Relaxed crystal structures

La2OSeF2 (R-3m), relaxed in r2SCAN:
{"group": "R-3m", "cell": {"a": 4.153, "c": 44.621}, "sites": [["La", "6c", 0, 0, 0.1332], ["La", "6c", 0, 0, 0.2934], ["O", "6c", 0, 0, 0.1862], ["Se", "6c", 0, 0, 0.4207], ["F", "6c", 0, 0, 0.0358], ["F", "6c", 0, 0, 0.348]]}

Ba2La2Se5 (Pnma), relaxed in r2SCAN:
{"group": "Pnma", "cell": {"a": 18.711, "b": 4.425, "c": 14.904}, "sites": [["La", "4c", -0.0003, 0.25, 0.7526], ["La", "4c", 0.8903, 0.25, 0.0161], ["Ba", "4c", 0.1112, 0.25, 0.4806], ["Ba", "4c", 0.2494, 0.75, 0.7317], ["Se", "4c", 0.1417, 0.75, 0.3292], ["Se", "4c", 0.0498, 0.75, 0.6314], ["Se", "4c", 0.9569, 0.75, 0.8922], ["Se", "4c", 0.1412, 0.25, 0.8538], ["Se", "4c", 0.259, 0.25, 0.5775]]}
